Relaxed surfaces of La4NiO8 (Cmmm)

Miller indices refer to the conventional cell with roughly a = 5.3 Å, b = 12.7 Å, c = 5.3 Å. A slab's termination, or an adsorbate's site, needn't be the most stable one. Unless it was free, the lattice is the bulk crystal's, which may come from another functional.

A (110) slab (16 La, 4 Ni and 32 O atoms), relaxed in r2SCAN+U with the first 24 atoms held:
52
Lattice="5.3147 6.8894 0 -5.3147 6.8894 0 0 0 24.1361" pbc="T T F"
La -2.657 8.457 9.025
La 2.657 8.457 9.025
O 0 1.842 9.139
O 0 8.732 9.139
O -4.054 6.382 9.587
O -1.261 6.382 9.587
O 1.261 6.382 9.587
O 4.054 6.382 9.587
O -2.657 3.665 9.9
O 2.657 3.665 9.9
La 0 4.312 10.17
La 0 11.201 10.17
La 0 0.534 11.468
La 0 7.423 11.468
O -2.657 8.07 11.738
O 2.657 8.07 11.738
O -4.054 5.353 12.051
O -1.261 5.353 12.051
O 1.261 5.353 12.051
O 4.054 5.353 12.051
O 0 3.003 12.499
O 0 9.893 12.499
La -2.657 10.168 12.614
La 2.657 10.168 12.614
La 0.148 2.414 6.721
La 0.148 9.303 6.721
O 2.289 3.154 6.975
O 2.289 10.043 6.975
O -4.018 7.354 7.142
O 1.297 7.354 7.142
O -1.297 7.433 7.153
O 4.018 7.433 7.153
O -0.066 4.964 7.755
La -2.688 5.3 7.813
La 2.627 5.3 7.813
O -0.065 11.853 7.755
Ni -0.017 6.825 8.331
Ni -0.017 13.715 8.331
Ni 0.017 4.909 13.307
Ni 0.017 11.799 13.307
La -2.626 6.435 13.825
La 2.688 6.435 13.825
O 0.066 6.771 13.883
O 0.066 13.661 13.883
O 1.297 4.302 14.486
O -1.297 4.381 14.496
O 1.297 11.193 14.485
O -1.297 11.272 14.496
O -2.289 8.582 14.664
O 3.026 8.582 14.664
La -0.148 2.432 14.917
La -0.148 9.323 14.918

A (110) slab with H2O added as an adsorbate (2 H, 16 La, 4 Ni and 33 O atoms), relaxed in r2SCAN+U with the first 16 atoms held:
55
Lattice="5.3147 6.8894 0 -5.3147 6.8894 0 0 0 24.1361" pbc="T T F"
La 0.148 2.414 6.72
La 0.148 9.303 6.72
O 2.289 3.154 6.973
O 2.289 10.043 6.974
O -4.018 7.354 7.141
O 1.297 7.354 7.141
O -1.297 7.433 7.151
O 4.018 7.433 7.151
O -0.066 4.964 7.754
La -2.688 5.3 7.812
La 2.627 5.3 7.812
O -0.065 11.853 7.754
Ni -0.017 6.825 8.329
Ni -0.017 13.715 8.329
La -2.657 8.457 9.023
La 2.657 8.457 9.023
O 0.039 1.891 9.084
O 0.045 8.783 9.083
O -4.059 6.342 9.561
O -1.279 6.422 9.589
O 1.253 6.357 9.569
O 4.036 6.433 9.591
O -2.441 3.675 9.928
O -2.436 10.588 9.913
La -0.13 4.342 10.214
La -0.085 11.215 10.201
La 0.095 0.561 11.483
La 0.056 7.479 11.5
O -2.891 8.113 11.682
O 2.411 8.084 11.897
O -4.058 5.327 12.095
O -1.309 5.425 12.138
O 1.222 5.388 12.091
O 4.03 5.442 12.097
O -0.11 9.908 12.543
La -2.697 10.245 12.518
O -0.032 2.988 12.619
La 2.635 10.225 12.687
Ni -0.029 11.794 13.331
Ni -0.035 4.992 13.374
La -2.719 6.422 13.936
La 2.658 6.439 13.888
O -0.031 6.84 13.906
O 0.054 13.666 13.901
O 1.304 4.449 14.517
O 1.245 11.154 14.501
O -1.388 11.334 14.494
O -1.304 4.424 14.567
O -2.766 8.645 14.706
O 3.095 8.613 14.903
La 0.186 2.503 14.974
La -0.347 9.35 15.085
H 2.526 8.91 15.64
O 0.909 8.852 16.869
H 1.244 8.899 17.764

A (110) slab with H2O added as an adsorbate (2 H, 16 La, 4 Ni and 33 O atoms), relaxed in r2SCAN+U with the first 16 atoms held:
55
Lattice="5.3147 6.8894 0 -5.3147 6.8894 0 0 0 24.1361" pbc="T T F"
La 0.148 2.414 6.72
La 0.148 9.303 6.72
O 2.289 3.154 6.973
O 2.289 10.043 6.974
O -4.018 7.354 7.141
O 1.297 7.354 7.141
O -1.297 7.433 7.151
O 4.018 7.433 7.151
O -0.066 4.964 7.754
La -2.688 5.3 7.812
La 2.627 5.3 7.812
O -0.065 11.853 7.754
Ni -0.017 6.825 8.329
Ni -0.017 13.715 8.329
La -2.657 8.457 9.023
La 2.657 8.457 9.023
O 0.039 1.891 9.083
O 0.044 8.782 9.083
O -4.059 6.342 9.561
O -1.279 6.422 9.589
O 1.253 6.357 9.569
O 4.036 6.432 9.591
O -2.443 3.674 9.927
O -2.436 10.587 9.914
La -0.129 4.342 10.214
La -0.085 11.215 10.201
La 0.094 0.56 11.484
La 0.057 7.479 11.499
O -2.892 8.112 11.683
O 2.411 8.084 11.895
O -4.059 5.326 12.094
O -1.309 5.424 12.136
O 1.223 5.387 12.089
O 4.029 5.443 12.099
O -0.113 9.907 12.544
La -2.696 10.245 12.52
O -0.032 2.989 12.62
La 2.636 10.225 12.686
Ni -0.029 11.794 13.331
Ni -0.035 4.992 13.372
La -2.718 6.423 13.933
La 2.657 6.44 13.891
O -0.032 6.841 13.9
O 0.056 13.666 13.902
O 1.303 4.451 14.518
O 1.245 11.151 14.5
O -1.387 11.337 14.496
O -1.304 4.427 14.566
O -2.763 8.645 14.706
O 3.098 8.614 14.9
La 0.185 2.506 14.973
La -0.341 9.349 15.083
H 2.519 8.896 15.637
O 0.947 8.818 16.84
H 1.278 8.776 17.736

A (110) slab with NH3 added as an adsorbate (3 H, 16 La, 1 N, 4 Ni and 32 O atoms), relaxed in r2SCAN+U with the first 16 atoms held:
56
Lattice="5.3147 6.8894 0 -5.3147 6.8894 0 0 0 24.1361" pbc="T T F"
La 0.148 2.414 6.72
La 0.148 9.303 6.72
O 2.289 3.154 6.973
O 2.289 10.043 6.974
O -4.018 7.354 7.141
O 1.297 7.354 7.141
O -1.297 7.433 7.151
O 4.018 7.433 7.151
O -0.066 4.964 7.754
La -2.688 5.3 7.812
La 2.627 5.3 7.812
O -0.065 11.853 7.754
Ni -0.017 6.825 8.329
Ni -0.017 13.715 8.329
La -2.657 8.457 9.023
La 2.657 8.457 9.023
O 0.046 1.887 9.086
O 0.041 8.779 9.087
O -4.063 6.341 9.564
O 1.254 6.349 9.565
O -1.278 6.423 9.59
O 4.036 6.431 9.592
O -2.408 3.686 9.923
O -2.434 10.593 9.888
La -0.094 4.327 10.209
La -0.133 11.224 10.213
La 0.095 0.581 11.469
La 0.078 7.458 11.469
O -2.928 8.123 11.733
O 2.38 8.113 11.742
O 1.248 5.346 12.094
O -4.069 5.378 12.099
O -1.277 5.445 12.131
O 4.033 5.449 12.133
O -0.081 3.013 12.613
O -0.07 9.899 12.597
La 2.615 10.246 12.602
La -2.693 10.217 12.672
Ni -0.009 4.952 13.372
Ni -0.009 11.879 13.379
La -2.639 6.476 13.891
La 2.646 6.484 13.854
O -5.258 6.831 13.935
O 0.074 6.8 13.932
O 1.286 4.357 14.538
O 1.29 11.268 14.527
O -1.325 4.454 14.564
O -1.313 11.352 14.572
O -2.265 8.636 14.654
O 2.897 8.641 14.677
La -0.116 9.36 14.935
La -0.245 2.424 14.976
H 0.87 4.426 16.419
N 0.388 3.936 17.188
H -0.391 4.521 17.463
H 1.019 3.86 17.974

A (110) slab with NH3 added as an adsorbate (3 H, 16 La, 1 N, 4 Ni and 32 O atoms), relaxed in r2SCAN+U with the first 16 atoms held:
56
Lattice="5.3147 6.8894 0 -5.3147 6.8894 0 0 0 24.1361" pbc="T T F"
La 0.148 2.414 6.72
La 0.148 9.303 6.72
O 2.289 3.154 6.973
O 2.289 10.043 6.974
O -4.018 7.354 7.141
O 1.297 7.354 7.141
O -1.297 7.433 7.151
O 4.018 7.433 7.151
O -0.066 4.964 7.754
La -2.688 5.3 7.812
La 2.627 5.3 7.812
O -0.065 11.853 7.754
Ni -0.017 6.825 8.329
Ni -0.017 13.715 8.329
La -2.657 8.457 9.023
La 2.657 8.457 9.023
O 0.048 1.895 9.086
O 0.038 8.775 9.087
O -4.062 6.344 9.562
O 1.252 6.346 9.569
O -1.277 6.418 9.592
O 4.035 6.438 9.591
O -2.413 3.684 9.93
O -2.436 10.595 9.883
La -0.072 4.314 10.202
La -0.144 11.236 10.215
La 0.095 0.598 11.473
La 0.059 7.457 11.466
O -2.893 8.118 11.712
O 2.368 8.107 11.734
O 1.247 5.31 12.115
O -4.071 5.427 12.103
O -1.267 5.405 12.117
O 4.021 5.461 12.111
O -0.08 3.003 12.627
O -0.05 9.931 12.587
La 2.574 10.267 12.56
La -2.664 10.178 12.693
Ni -0.041 4.914 13.36
Ni -0.03 11.915 13.372
La 2.61 6.497 13.815
La -2.628 6.497 13.905
O 0.027 6.758 13.893
O 5.295 6.872 13.933
O -1.386 4.418 14.509
O 1.269 11.333 14.526
O -1.329 11.377 14.545
O 1.282 4.387 14.581
O -2.161 8.644 14.578
O 2.631 8.651 14.701
La -0.035 9.407 14.975
La -0.467 2.343 15.056
H 1.039 4.3 15.571
N 0.468 3.482 16.981
H 1.276 3.227 17.54
H -0.052 4.152 17.541

A (110) slab with NH3 added as an adsorbate (3 H, 16 La, 1 N, 4 Ni and 32 O atoms), relaxed in r2SCAN+U with the first 16 atoms held:
56
Lattice="5.3147 6.8894 0 -5.3147 6.8894 0 0 0 24.1361" pbc="T T F"
La 0.148 2.414 6.72
La 0.148 9.303 6.72
O 2.289 3.154 6.973
O 2.289 10.043 6.974
O -4.018 7.354 7.141
O 1.297 7.354 7.141
O -1.297 7.433 7.151
O 4.018 7.433 7.151
O -0.066 4.964 7.754
La -2.688 5.3 7.812
La 2.627 5.3 7.812
O -0.065 11.853 7.754
Ni -0.017 6.825 8.329
Ni -0.017 13.715 8.329
La -2.657 8.457 9.023
La 2.657 8.457 9.023
O 0.045 1.89 9.086
O 0.041 8.777 9.086
O -4.062 6.344 9.563
O 1.254 6.345 9.564
O -1.278 6.424 9.59
O 4.036 6.43 9.591
O -2.419 3.69 9.919
O -2.425 10.588 9.893
La -0.096 4.324 10.206
La -0.131 11.225 10.213
La 0.089 0.582 11.47
La 0.082 7.456 11.467
O -2.923 8.116 11.742
O 2.376 8.118 11.727
O 1.249 5.338 12.089
O -4.072 5.387 12.097
O -1.277 5.437 12.124
O 4.029 5.453 12.135
O -0.087 3.006 12.602
O -0.061 9.91 12.6
La 2.607 10.251 12.589
La -2.685 10.21 12.677
Ni -0.009 4.938 13.363
Ni -0.01 11.885 13.38
La -2.631 6.488 13.879
La 2.636 6.467 13.861
O -5.269 6.844 13.938
O 0.073 6.786 13.923
O 1.286 4.344 14.529
O 1.292 11.28 14.525
O -1.333 4.44 14.55
O -2.227 8.633 14.643
O -1.307 11.356 14.575
O 2.856 8.639 14.682
La -0.087 9.368 14.94
La -0.285 2.413 14.972
H 0.918 4.363 16.383
N 0.462 3.885 17.181
H -0.266 4.501 17.52
H 1.141 3.764 17.921

A (110) slab (16 La, 4 Ni and 32 O atoms), relaxed in r2SCAN+U with the first 16 atoms held:
52
Lattice="5.3147 6.8894 0 -5.3147 6.8894 0 0 0 24.1361" pbc="T T F"
La 0.148 2.414 6.72
La 0.148 9.303 6.72
O 2.289 3.154 6.973
O 2.289 10.043 6.974
O -4.018 7.354 7.141
O 1.297 7.354 7.141
O -1.297 7.433 7.151
O 4.018 7.433 7.151
O -0.066 4.964 7.754
La -2.688 5.3 7.812
La 2.627 5.3 7.812
O -0.065 11.853 7.754
Ni -0.017 6.825 8.329
Ni -0.017 13.715 8.329
La -2.657 8.457 9.023
La 2.657 8.457 9.023
O 0.043 1.888 9.086
O 0.043 8.779 9.086
O -4.062 6.344 9.564
O 1.253 6.344 9.563
O -1.279 6.427 9.591
O 4.036 6.426 9.59
O -2.419 3.696 9.907
O -2.42 10.583 9.91
La -0.115 4.332 10.208
La -0.113 11.22 10.207
La 0.085 0.573 11.468
La 0.087 7.464 11.469
O -2.937 8.118 11.731
O 2.382 8.119 11.728
O -4.067 5.357 12.094
O 1.247 5.363 12.095
O -1.281 5.453 12.134
O 4.034 5.451 12.132
O -0.08 3.007 12.6
O -0.083 9.895 12.6
La -2.697 10.23 12.625
La 2.621 10.228 12.63
Ni -0.009 4.973 13.372
Ni -0.009 11.856 13.369
La -2.657 6.476 13.881
La 2.662 6.476 13.881
O -5.239 6.812 13.929
O 0.072 6.819 13.93
O 1.281 4.349 14.526
O 1.279 11.23 14.526
O -1.321 4.46 14.562
O -1.323 11.346 14.56
O -2.325 8.642 14.655
O 3.005 8.64 14.651
La -0.169 2.475 14.945
La -0.179 9.362 14.945

A (110) slab (8 La, 2 Ni and 16 O atoms), relaxed in r2SCAN+U with the first 12 atoms held:
26
Lattice="5.3147 0 0 0 6.8894 0 0 0 24.1361" pbc="T T F"
La 2.657 1.567 9.024
O 0 1.842 9.138
O 1.261 6.382 9.586
O 4.054 6.382 9.586
O 2.657 3.665 9.899
La 0 4.312 10.169
La 0 0.534 11.468
O 2.657 1.181 11.738
O 1.261 5.353 12.05
O 4.054 5.353 12.05
O 0 3.003 12.498
La 2.657 3.278 12.613
La 0.148 2.415 6.721
O 2.294 3.152 6.97
O 1.299 0.465 7.142
O 4.017 0.543 7.151
O 5.252 4.963 7.751
La 2.626 5.297 7.812
Ni 5.298 6.826 8.329
Ni 0.016 4.909 13.307
La 2.689 6.438 13.825
O 0.063 6.772 13.885
O 1.298 4.303 14.486
O 4.016 4.381 14.495
O 3.021 1.694 14.666
La 5.167 2.43 14.916

A (110) slab with H added as an adsorbate (1 H, 8 La, 2 Ni and 16 O atoms, net moment 3 μB), relaxed in r2SCAN+U with the first 8 atoms held:
27
Lattice="5.3147 0 0 0 6.8894 0 0 0 24.1361" pbc="T T F"
La 0.148 2.415 6.721
O 2.294 3.152 6.97
O 1.299 0.465 7.141
O 4.017 0.543 7.151
O 5.252 4.963 7.751
La 2.626 5.297 7.812
Ni 5.298 6.826 8.329
La 2.657 1.567 9.023
O 0.037 1.896 9.093
O 1.255 6.349 9.557
O 4.029 6.422 9.589
O 2.893 3.701 9.928
La 5.209 4.344 10.231
La 0.063 0.608 11.466
O 2.419 1.236 11.7
O 1.268 5.391 12.071
O 4.011 5.469 12.213
O 5.222 2.89 12.529
La 2.637 3.369 12.526
Ni 0.049 5.057 13.473
La 2.668 6.653 13.797
O 0.176 0.209 13.972
O 3.007 1.88 14.58
O 1.384 4.333 14.564
La 5.276 2.366 14.861
O 3.993 4.576 14.938
H 3.048 4.293 15.002

A (110) slab with H added as an adsorbate (1 H, 8 La, 2 Ni and 16 O atoms, net moment 1 μB), relaxed in r2SCAN+U with the first 8 atoms held:
27
Lattice="5.3147 0 0 0 6.8894 0 0 0 24.1361" pbc="T T F"
La 0.148 2.415 6.721
O 2.294 3.152 6.97
O 1.299 0.465 7.141
O 4.017 0.543 7.151
O 5.252 4.963 7.751
La 2.626 5.297 7.812
Ni 5.298 6.826 8.329
La 2.657 1.567 9.023
O 0.034 1.897 9.084
O 1.26 6.357 9.565
O 4.02 6.427 9.579
O 2.853 3.683 9.963
La 5.222 4.353 10.229
La 0.042 0.602 11.526
O 2.482 1.165 11.923
O 4.018 5.458 12.146
O 1.247 5.429 12.151
O 5.284 2.877 12.424
La 2.622 3.398 12.486
Ni 5.286 4.948 13.392
La 2.655 6.485 13.869
O 5.218 0.286 14.016
O 1.319 4.335 14.516
O 3.938 4.325 14.499
La 5.28 2.426 14.872
O 2.651 1.881 15.033
H 2.632 2.848 15.172

A (110) slab with H added as an adsorbate (1 H, 8 La, 2 Ni and 16 O atoms, net moment 1 μB), relaxed in r2SCAN+U with the first 8 atoms held:
27
Lattice="5.3147 0 0 0 6.8894 0 0 0 24.1361" pbc="T T F"
La 0.148 2.415 6.721
O 2.294 3.152 6.97
O 1.299 0.465 7.141
O 4.017 0.543 7.151
O 5.252 4.963 7.751
La 2.626 5.297 7.812
Ni 5.298 6.826 8.329
La 2.657 1.567 9.023
O 0.035 1.897 9.096
O 1.253 6.343 9.566
O 4.025 6.426 9.576
O 2.884 3.7 9.945
La 5.21 4.341 10.219
La 0.058 0.608 11.469
O 2.44 1.229 11.701
O 4.035 5.448 12.093
O 1.241 5.388 12.184
O 5.267 2.882 12.547
La 2.599 3.374 12.533
Ni 5.228 5.047 13.416
La 2.636 6.606 13.798
O 5.255 0.239 13.984
O 3.849 4.511 14.496
O 2.818 1.862 14.621
La 5.022 2.376 14.846
O 1.116 4.638 14.879
H 0.549 5.082 15.526

A (110) slab with H added as an adsorbate (1 H, 8 La, 2 Ni and 16 O atoms, net moment 3 μB), relaxed in r2SCAN+U with the first 8 atoms held:
27
Lattice="5.3147 0 0 0 6.8894 0 0 0 24.1361" pbc="T T F"
La 0.148 2.415 6.721
O 2.294 3.152 6.97
O 1.299 0.465 7.141
O 4.017 0.543 7.151
O 5.252 4.963 7.751
La 2.626 5.297 7.812
Ni 5.298 6.826 8.329
La 2.657 1.567 9.023
O 0.035 1.893 9.096
O 1.248 6.341 9.572
O 4.025 6.429 9.573
O 2.901 3.698 9.928
La 5.199 4.342 10.221
La 0.063 0.616 11.465
O 2.402 1.253 11.69
O 3.989 5.488 12.061
O 1.292 5.369 12.196
O 5.242 2.898 12.546
La 2.603 3.364 12.552
Ni 5.205 5.071 13.406
La 2.635 6.584 13.827
O 5.26 0.206 13.976
O 2.825 1.832 14.609
O 3.89 4.457 14.565
La 5.037 2.376 14.862
O 1.197 4.596 14.956
H 0.619 5.068 15.568

A (110) slab with H added as an adsorbate (1 H, 8 La, 2 Ni and 16 O atoms, net moment 1 μB), relaxed in r2SCAN+U with the first 8 atoms held:
27
Lattice="5.3147 0 0 0 6.8894 0 0 0 24.1361" pbc="T T F"
La 0.148 2.415 6.721
O 2.294 3.152 6.97
O 1.299 0.465 7.141
O 4.017 0.543 7.151
O 5.252 4.963 7.751
La 2.626 5.297 7.812
Ni 5.298 6.826 8.329
La 2.657 1.567 9.023
O 0.038 1.875 9.105
O 1.252 6.348 9.563
O 4.029 6.43 9.583
O 2.907 3.696 9.905
La 5.193 4.326 10.219
La 0.079 0.59 11.448
O 2.381 1.204 11.747
O 1.251 5.376 12.109
O 4.044 5.482 12.127
O 5.217 2.841 12.57
La 2.605 3.323 12.651
Ni 5.298 4.895 13.335
La 2.669 6.519 13.824
O 0.118 0.176 14.287
O 2.979 1.8 14.638
O 1.273 4.398 14.556
O 3.973 4.554 14.583
La 5.11 2.591 15.019
H 0.038 6.374 14.966

A (110) slab with H added as an adsorbate (1 H, 8 La, 2 Ni and 16 O atoms, net moment 1 μB), relaxed in r2SCAN+U with the first 8 atoms held:
27
Lattice="5.3147 0 0 0 6.8894 0 0 0 24.1361" pbc="T T F"
La 0.148 2.415 6.721
O 2.294 3.152 6.97
O 1.299 0.465 7.141
O 4.017 0.543 7.151
O 5.252 4.963 7.751
La 2.626 5.297 7.812
Ni 5.298 6.826 8.329
La 2.657 1.567 9.023
O 0.039 1.903 9.083
O 1.259 6.352 9.558
O 4.031 6.419 9.589
O 2.86 3.712 9.934
La 5.215 4.36 10.233
La 0.054 0.624 11.471
O 2.453 1.225 11.693
O 1.217 5.406 12.104
O 4.025 5.485 12.246
O 5.217 2.892 12.501
La 2.639 3.376 12.497
Ni 0.037 5.069 13.459
La 2.656 6.693 13.803
O 0.214 0.288 13.964
O 1.446 4.392 14.476
O 3.014 1.942 14.57
La 0.013 2.411 14.846
H 3.203 4.353 14.916
O 4.137 4.658 14.948

A (110) slab with H added as an adsorbate (1 H, 8 La, 2 Ni and 16 O atoms, net moment 1 μB), relaxed in r2SCAN+U with the first 8 atoms held:
27
Lattice="5.3147 0 0 0 6.8894 0 0 0 24.1361" pbc="T T F"
La 0.148 2.415 6.721
O 2.294 3.152 6.97
O 1.299 0.465 7.141
O 4.017 0.543 7.151
O 5.252 4.963 7.751
La 2.626 5.297 7.812
Ni 5.298 6.826 8.329
La 2.657 1.567 9.023
O 0.035 1.9 9.076
O 1.262 6.362 9.564
O 4.025 6.421 9.58
O 2.817 3.684 9.961
La 5.236 4.363 10.231
La 0.022 0.606 11.522
O 2.56 1.171 11.919
O 1.25 5.43 12.139
O 4.023 5.462 12.148
O 5.272 2.867 12.423
La 2.635 3.398 12.485
Ni 5.291 4.964 13.392
La 2.634 6.491 13.859
O 5.301 0.286 13.995
O 1.32 4.333 14.506
O 3.944 4.338 14.505
La 5.293 2.43 14.855
O 2.643 1.88 15.034
H 2.638 2.845 15.181

A (110) slab (8 La, 2 Ni and 16 O atoms), relaxed in r2SCAN+U with the first 8 atoms held:
26
Lattice="5.3147 0 0 0 6.8894 0 0 0 24.1361" pbc="T T F"
La 0.148 2.415 6.721
O 2.294 3.152 6.97
O 1.299 0.465 7.141
O 4.017 0.543 7.151
O 5.252 4.963 7.751
La 2.626 5.297 7.812
Ni 5.298 6.826 8.329
La 2.657 1.567 9.023
O 0.04 1.889 9.088
O 1.254 6.346 9.564
O 4.034 6.424 9.588
O 2.886 3.696 9.908
La 5.201 4.329 10.205
La 0.084 0.572 11.47
O 2.386 1.221 11.732
O 1.249 5.36 12.095
O 4.032 5.446 12.127
O 5.235 3.004 12.593
La 2.616 3.336 12.625
Ni 5.304 4.966 13.368
La 2.661 6.477 13.877
O 0.065 6.811 13.929
O 1.277 4.342 14.525
O 3.988 4.453 14.554
O 2.992 1.751 14.654
La 5.139 2.472 14.944

A (133) slab (28 La, 7 Ni and 56 O atoms), relaxed in r2SCAN+U with the first 33 atoms held:
91
Lattice="10.1875 0 0 -2.2515 11.2677 0 0 0 26.6892" pbc="T T F"
La 7.101 5.344 11.627
La 0.874 10.969 11.623
O 0.865 8.478 11.72
Ni 0 0 11.782
O 7.071 2.79 11.845
La 7.062 0.299 11.942
La 0.835 5.924 11.938
O 1.246 1.375 12.518
O 8.519 6.91 12.465
O -1.222 9.947 12.506
O 4.795 1.545 12.609
O 5.011 4.241 12.621
O 5.458 7.278 12.662
La 9.166 2.622 13.185
La 2.955 8.264 13.189
O 9.157 0.131 13.282
Ni 6.041 2.92 13.345
O 2.925 5.71 13.407
La 2.916 3.219 13.504
La 6.876 8.844 13.5
O 4.373 9.83 14.027
O 7.071 1.6 14.068
O 7.287 4.296 14.08
O 0.649 4.465 14.171
O 0.865 7.161 14.183
O 1.311 10.199 14.224
La 5.02 5.542 14.747
O 5.011 3.051 14.845
La -1.192 11.184 14.752
Ni 1.895 5.841 14.907
O -1.222 8.63 14.969
La 4.981 0.497 15.062
La 8.957 6.139 15.067
O 0.066 1.645 7.716
O 9.197 2.516 8.244
O 1.098 4.25 8.379
O 4.7 4.652 8.361
O 5.104 9.803 8.482
La 2.836 10.616 8.621
O 2.97 8.119 8.678
La 9.2 4.873 8.778
Ni 6.115 5.617 8.758
La 8.742 0.294 8.92
La 2.708 5.63 8.923
O 6.981 4.272 9.478
O 7.268 6.922 9.495
O 0.841 9.621 9.474
O 6.439 0.921 9.656
O 0.575 6.922 9.657
O 3.529 1.197 9.753
La 1.251 2.309 9.835
La 5.041 8.211 10.089
La 5.022 2.871 10.246
Ni 1.863 8.27 10.182
O -1.326 11.069 10.181
La -1.217 8.557 10.448
O 2.595 3.899 10.886
O 3.122 9.69 10.919
O 9.185 1.357 11.04
O -0.69 4.412 11.044
O 2.952 6.984 10.965
O 6.648 9.906 11.104
O 2.584 1.428 15.645
O 2.897 4.483 15.649
O 3.182 7.202 15.585
O 6.879 10.125 15.724
O 9.487 1.942 15.804
O 6.708 7.418 15.77
La 0.86 8.551 16.241
La 7.06 2.97 16.443
O 0.969 6.04 16.508
Ni 7.968 8.838 16.507
La 4.79 8.897 16.6
La 0.644 3.531 16.855
O 8.553 4.644 16.937
O 5.643 4.919 17.033
O -0.932 10.186 17.032
O 5.101 1.569 17.211
O -1.198 7.488 17.215
O 2.563 10.186 17.194
La 9.375 0.21 17.766
La 3.34 5.547 17.77
Ni 5.968 0.224 17.931
La 2.882 0.967 17.911
O 6.861 8.989 18.011
La 6.995 6.492 18.069
O 4.727 7.306 18.207
O 7.382 1.189 18.329
O 0.797 1.591 18.31
O 2.886 3.324 18.445
O 1.829 4.196 18.973

A (110) slab (12 La, 3 Ni and 24 O atoms), relaxed in r2SCAN+U with the first 13 atoms held:
39
Lattice="5.3147 0 0 0 6.8894 0 0 0 29.0334" pbc="T T F"
La 0 0.534 12.717
O 2.657 1.181 12.987
O 1.261 5.353 13.3
O 4.054 5.353 13.3
O 0 3.003 13.748
La 2.657 3.278 13.863
Ni 0 4.846 14.517
La 2.657 6.413 15.171
O 0 6.688 15.286
O 1.261 4.338 15.733
O 4.054 4.338 15.733
O 2.657 1.621 16.046
La 0 2.268 16.316
La 0 2.409 7.993
O 2.657 3.132 8.241
O 1.291 0.509 8.373
O 4.024 0.509 8.373
O 0 4.955 8.981
La 2.657 5.27 9.044
Ni 0 6.809 9.547
La 2.657 1.559 10.284
O 0 1.9 10.334
O 1.255 6.38 10.812
O 4.06 6.38 10.812
O 2.657 3.682 11.177
La 0 4.302 11.427
La 0 5.389 17.606
O 2.657 6.009 17.857
O 1.255 3.311 18.222
O 4.06 3.311 18.222
O 0 0.901 18.7
La 2.657 1.243 18.75
Ni 0 2.882 19.486
La 2.657 4.421 19.99
O 0 4.736 20.053
O 1.291 2.293 20.66
O 4.024 2.293 20.66
O 2.657 6.559 20.793
La 0 0.393 21.04

A (131) slab (16 La, 4 Ni and 32 O atoms), relaxed in r2SCAN+U with the first 20 atoms held:
52
Lattice="7.5104 0 0 -1.8862 8.4942 0 0 0 27.0465" pbc="T T F"
La 1.875 2.507 11.83
La 5.63 2.516 11.839
Ni 0 0 12.118
O 1.824 0.028 12.087
O 3.8 8.467 12.149
La -0.006 5.978 12.397
La 3.75 5.987 12.405
O 5.63 4.217 13.346
O 0 1.494 13.442
O 5.585 7.285 13.483
O 1.875 4.51 13.605
O 1.914 7.213 13.563
O 3.755 1.787 13.701
La 1.88 0.026 14.65
La 5.636 0.017 14.641
Ni 1.875 6.004 14.929
O 3.699 6.032 14.897
O 0.051 5.976 14.96
La 0 3.497 15.216
La 3.755 3.488 15.208
O -0.037 5.333 7.426
O 3.681 3.833 7.986
O -0.076 6.561 8.224
O 3.809 6.51 8.55
La 5.53 4.986 8.773
La 1.832 5.016 8.947
O 1.929 2.466 9.342
O 5.552 2.591 9.316
Ni 3.73 2.693 9.366
La 0.058 8.386 9.71
La 3.702 8.383 9.695
O 3.744 1.262 10.525
O 1.801 6.797 10.557
O 0.019 1.146 10.684
O 3.721 3.968 10.704
O 5.631 7.016 10.865
O 0.187 4.165 11.038
O 1.788 1.834 16.102
O 5.727 1.849 16.112
O 1.869 7.493 16.199
O 1.889 4.865 16.375
O 5.618 4.792 16.533
O 5.634 7.712 16.469
La -0.042 6.161 17.391
La 3.82 6.21 17.353
La 0.034 1.039 17.869
La 3.738 1.074 17.872
O -0.086 3.646 17.934
O 3.864 3.462 18.041
Ni 5.637 3.739 17.968
O 0.066 8.293 18.513
O 3.681 8.307 18.477

A (111) slab (24 La, 6 Ni and 48 O atoms), relaxed in r2SCAN+U with the first 32 atoms held:
78
Lattice="7.5104 0 0 3.7495 13.2588 0 0 0 26.4443" pbc="T T F"
O 1.926 1.052 11.381
Ni 3.75 1.064 11.421
O 3.8 7.681 11.381
Ni 5.624 7.693 11.421
O 5.573 1.075 11.462
O 7.448 7.705 11.462
O 5.624 5.779 11.987
O 7.499 12.408 11.987
O 1.869 5.404 12.098
O 3.744 12.033 12.098
La 1.869 3.224 12.741
La 5.624 3.212 12.745
La 7.499 9.841 12.745
La 3.744 9.854 12.741
O 3.789 1.58 13.171
O 5.663 8.21 13.171
O 7.46 1.611 13.274
O 9.335 8.24 13.274
La 3.744 6.596 13.703
La 7.499 6.608 13.7
La 5.619 13.225 13.703
La 9.374 13.237 13.7
O 3.744 4.416 14.347
O 5.619 11.046 14.347
O 7.499 4.042 14.458
O 9.374 10.671 14.458
O 5.675 2.115 14.983
Ni 7.499 2.127 15.023
O 7.55 8.745 14.983
Ni 9.374 8.757 15.023
O 1.812 2.139 15.063
O 3.687 8.768 15.063
O 7.506 1.564 7.557
Ni 3.752 13.102 7.988
O 3.066 7.055 8.141
O 3.754 11.281 8.641
O 9.332 7.458 8.776
O 1.879 4.418 9.075
O 5.57 4.452 9.081
O 7.382 11.058 9.108
La 1.723 2.218 9.217
La 5.781 2.251 9.247
La 3.697 8.978 9.289
La 7.59 8.916 9.353
O 3.746 0.655 9.541
O 5.668 7.368 9.541
O 7.512 0.398 9.651
La 3.724 5.492 9.978
La 7.531 5.432 10.076
La 9.344 12.137 10.136
La 5.586 12.122 10.201
O 7.427 3.263 10.833
O 9.406 9.901 10.787
O 3.772 2.919 10.957
O 5.613 9.623 10.955
O 7.51 0.197 15.489
O 9.351 6.901 15.488
O 5.696 6.557 15.612
O 7.467 13.178 15.657
La 3.777 10.957 16.244
La 7.529 10.942 16.308
La 5.592 4.388 16.368
La 1.889 4.328 16.466
O 5.611 9.422 16.793
O 7.455 2.452 16.903
O 9.378 9.165 16.903
La 5.534 0.904 17.092
La 1.915 0.842 17.156
La 3.89 7.602 17.227
La 7.342 7.569 17.197
O 9.491 12.021 17.336
O 3.733 5.402 17.369
O 7.553 5.368 17.363
O 3.791 2.362 17.669
O 5.608 11.798 17.803
O 2.547 2.765 18.303
Ni 5.61 9.977 18.456
O 5.618 8.256 18.887
